Relaxed crystal structures

LiB3O5 (P21), relaxed in r2SCAN:
{"group": "P2_1", "cell": {"a": 6.787, "b": 4.214, "c": 4.854, "beta": 109.7}, "sites": [["B", "2a", 0.0024, 0.02, 0.3766], ["B", "2a", 0.3969, -0.0212, 0.5281], ["B", "2a", 0.6082, -0.0223, 0.136], ["Li", "2a", 0.1703, -0.0059, 0.9617], ["O", "2a", 0.0057, 0.3586, 0.3728], ["O", "2a", 0.2011, 0.9148, 0.3358], ["O", "2a", 0.8057, 0.9193, 0.1282], ["O", "2a", 0.4479, 0.3272, 0.602], ["O", "2a", 0.5538, 0.3279, 0.1483]]}
